Relaxed structures: Fm-3m NiSi2(111) on P63/mmc Ru(0001)

7 cells of NiSi2(111) on 13 of Ru(0001), with [12-3] along [7-5-20]; the film is strained by −3.2% and −3.2% in the plane and +2.8% along its normal. The learned potential PET-MAD placed the film on the substrate, for up to three pairs of terminations. DFT then relaxed up to 6 Å on each side of the interface, with the rest of the substrate held and the rest of the film rigid, and the same atoms of each slab alone.

The interface (28 Ni, 78 Ru and 56 Si atoms), relaxed in r2SCAN+rVV10:
162
Lattice="-2.6992 9.3502 0 -6.7479 -7.0126 0 0 0 38.4" pbc="T T F"
Ru -6.747 -5.455 7.411
Ru -5.397 -3.118 7.411
Ru -6.747 -0.78 7.411
Ru -4.048 -0.78 7.411
Ru -1.349 -0.78 7.411
Ru -8.097 1.557 7.411
Ru -5.397 1.557 7.411
Ru -2.698 1.557 7.411
Ru -6.747 3.895 7.411
Ru -4.048 3.895 7.411
Ru -1.349 3.895 7.411
Ru -5.397 6.232 7.411
Ru -2.698 6.232 7.411
Ru -6.748 -3.896 9.463
Ru -4.049 -3.896 9.463
Ru -8.097 -1.558 9.463
Ru -5.398 -1.558 9.463
Ru -2.699 -1.558 9.463
Ru -6.748 0.78 9.463
Ru -4.049 0.78 9.463
Ru -1.349 0.78 9.463
Ru -8.097 3.117 9.463
Ru -5.398 3.117 9.463
Ru -2.699 3.117 9.463
Ru -4.049 5.455 9.463
Ru -2.699 7.792 9.463
Ru -6.749 -5.455 11.615
Ru -5.399 -3.118 11.615
Ru -6.749 -0.78 11.615
Ru -4.049 -0.78 11.615
Ru -1.35 -0.78 11.615
Ru -8.098 1.557 11.615
Ru -5.399 1.557 11.615
Ru -2.7 1.557 11.615
Ru -6.749 3.895 11.615
Ru -4.049 3.895 11.615
Ru -1.35 3.895 11.615
Ru -5.399 6.232 11.615
Ru -2.7 6.232 11.615
Ru -6.769 -3.905 13.747
Ru -4.049 -3.909 13.74
Ru -5.418 -1.535 13.741
Ru -2.675 -1.542 13.74
Ru -2.697 3.126 13.741
Ru -4.021 5.455 13.747
Ru -8.094 -1.546 13.767
Ru -6.761 0.808 13.775
Ru -4.053 0.819 13.753
Ru -1.35 0.785 13.772
Ru -8.11 3.102 13.778
Ru -5.401 3.126 13.768
Ru -2.674 7.803 13.777
Ru -5.417 -3.125 15.767
Ru -4.045 -0.764 15.766
Ru -5.38 6.218 15.762
Ru -6.742 -5.47 15.932
Ru -1.31 -0.786 15.892
Ru -6.761 -0.747 15.896
Ru -5.415 1.562 15.935
Ru -2.683 1.574 15.889
Ru -6.773 3.867 15.891
Ru -4.041 3.87 15.887
Ru -1.373 3.901 15.889
Ru -2.682 6.242 15.935
Ru -8.095 1.556 16.026
Ru -4.045 -3.835 17.809
Ru -5.336 -1.599 17.813
Ru -2.75 -1.599 17.805
Ru -6.75 -3.835 17.9
Ru -3.986 0.742 17.907
Ru -4.094 5.415 17.904
Ru -8.049 -1.6 18.039
Ru -1.406 0.758 18.031
Ru -2.699 3.116 17.959
Ru -5.381 3.177 18.041
Ru -6.645 0.733 18.196
Ru -8.11 3.221 18.2
Ru -2.783 7.731 18.188
Si -6.157 -1.296 19.898
Si -2.084 -1.043 19.895
Si -8.094 1.55 19.937
Si -4.604 1.847 19.891
Si -0.639 2.103 19.89
Si -6.606 4.653 19.897
Si -2.849 5.378 19.899
Ni -4.044 -2.341 20.508
Ni -7.714 -2.696 20.721
Ni -2.524 1.014 20.696
Ni -4.615 4.009 20.72
Ni -3.049 7.375 20.946
Ni -5.577 -5.734 20.955
Ni -6.214 0.673 20.952
Si -5.753 -3.542 21.491
Si -4.229 -0.26 21.489
Si -2.701 3.115 21.497
Si -4.854 6.13 21.494
Si -7.916 -0.588 21.665
Si -0.6 0.132 21.657
Si -6.334 2.782 21.666
Si -4.046 -2.342 22.922
Si -7.709 -2.701 23.03
Si -2.523 1.009 23.02
Si -4.608 4.012 23.032
Si -5.577 -5.684 23.171
Si -6.172 0.651 23.17
Si -3.085 7.349 23.166
Ni -5.766 -3.538 23.902
Ni -4.216 -0.251 23.901
Ni -2.696 3.112 23.913
Ni -4.846 6.115 23.901
Ni -7.908 -0.595 23.991
Ni -0.6 0.129 23.984
Ni -6.327 2.785 23.99
Si -8.096 1.555 24.747
Si -0.766 2.25 24.75
Si -5.959 -1.452 24.762
Si -2.316 -1.125 24.764
Si -4.407 1.874 24.753
Si -6.555 4.906 24.762
Si -2.912 5.217 24.754
Si -5.782 -3.567 26.269
Si -7.903 -0.561 26.269
Si -4.24 -0.227 26.269
Si -0.576 0.106 26.269
Si -6.36 2.778 26.269
Si -2.697 3.112 26.269
Si -4.818 6.117 26.269
Ni -5.976 -1.452 27.087
Ni -2.313 -1.118 27.087
Ni -8.097 1.554 27.087
Ni -4.434 1.888 27.087
Ni -0.771 2.221 27.087
Ni -6.555 4.893 27.087
Ni -2.892 5.227 27.087
Si -5.59 -5.682 27.94
Si -7.711 -2.677 27.94
Si -4.048 -2.343 27.94
Si -6.169 0.663 27.94
Si -2.505 0.997 27.94
Si -4.626 4.002 27.94
Si -3.084 7.341 27.94
Si -5.974 -1.448 29.459
Si -2.311 -1.114 29.459
Si -8.095 1.558 29.459
Si -4.432 1.892 29.459
Si -0.769 2.226 29.459
Si -6.553 4.897 29.459
Si -2.89 5.231 29.459
Ni -5.589 -5.678 30.241
Ni -7.71 -2.672 30.241
Ni -4.047 -2.338 30.241
Ni -6.168 0.667 30.241
Ni -2.505 1.001 30.241
Ni -4.625 4.006 30.241
Ni -3.083 7.346 30.241
Si -5.781 -3.563 31.049
Si -7.902 -0.558 31.049
Si -4.239 -0.224 31.049
Si -0.576 0.11 31.049
Si -6.36 2.782 31.049
Si -2.696 3.116 31.049
Si -4.817 6.121 31.049

The strained slab of Fm-3m NiSi2(111) alone (28 Ni and 56 Si atoms), relaxed in r2SCAN+rVV10:
84
Lattice="-2.6992 9.3502 0 -6.7479 -7.0126 0 0 0 25.6" pbc="T T F"
Si -5.961 -1.459 7.328
Si -2.298 -1.125 7.328
Si -8.082 1.547 7.328
Si -4.419 1.881 7.328
Si -0.755 2.215 7.328
Si -6.539 4.886 7.328
Si -2.876 5.22 7.328
Ni -5.577 -5.691 8.09
Ni -7.698 -2.685 8.09
Ni -4.034 -2.351 8.09
Ni -6.155 0.654 8.09
Ni -2.492 0.988 8.09
Ni -4.613 3.994 8.09
Ni -3.071 7.333 8.09
Si -5.77 -3.575 8.847
Si -7.891 -0.57 8.847
Si -4.228 -0.236 8.847
Si -0.564 0.098 8.847
Si -6.348 2.77 8.847
Si -2.685 3.104 8.847
Si -4.806 6.109 8.847
Si -5.574 -5.693 10.377
Si -7.695 -2.688 10.377
Si -4.032 -2.354 10.377
Si -6.153 0.651 10.377
Si -2.49 0.985 10.377
Si -4.61 3.991 10.377
Si -3.068 7.33 10.377
Ni -5.77 -3.577 11.216
Ni -7.891 -0.571 11.216
Ni -4.228 -0.237 11.216
Ni -0.565 0.097 11.216
Ni -6.349 2.768 11.216
Ni -2.685 3.102 11.216
Ni -4.806 6.107 11.216
Si -5.966 -1.46 12.04
Si -2.303 -1.126 12.04
Si -8.086 1.546 12.04
Si -4.423 1.88 12.04
Si -0.76 2.214 12.04
Si -6.544 4.885 12.04
Si -2.881 5.219 12.04
Si -5.777 -3.576 13.547
Si -7.897 -0.571 13.547
Si -4.234 -0.237 13.547
Si -0.571 0.097 13.547
Si -6.355 2.769 13.547
Si -2.692 3.103 13.547
Si -4.813 6.108 13.547
Ni -5.971 -1.461 14.364
Ni -2.308 -1.127 14.364
Ni -8.092 1.544 14.364
Ni -4.428 1.878 14.364
Ni -0.765 2.212 14.364
Ni -6.549 4.884 14.364
Ni -2.886 5.218 14.364
Si -5.585 -5.691 15.218
Si -7.705 -2.686 15.218
Si -4.042 -2.352 15.218
Si -6.163 0.653 15.218
Si -2.5 0.987 15.218
Si -4.621 3.993 15.218
Si -3.078 7.332 15.218
Si -5.969 -1.457 16.737
Si -2.306 -1.123 16.737
Si -8.09 1.549 16.737
Si -4.427 1.882 16.737
Si -0.763 2.216 16.737
Si -6.547 4.888 16.737
Si -2.884 5.222 16.737
Ni -5.584 -5.687 17.518
Ni -7.705 -2.682 17.518
Ni -4.042 -2.348 17.518
Ni -6.162 0.658 17.518
Ni -2.499 0.992 17.518
Ni -4.62 3.997 17.518
Ni -3.078 7.336 17.518
Si -5.776 -3.572 18.327
Si -7.897 -0.567 18.327
Si -4.234 -0.233 18.327
Si -0.57 0.101 18.327
Si -6.354 2.773 18.327
Si -2.691 3.106 18.327
Si -4.812 6.112 18.327
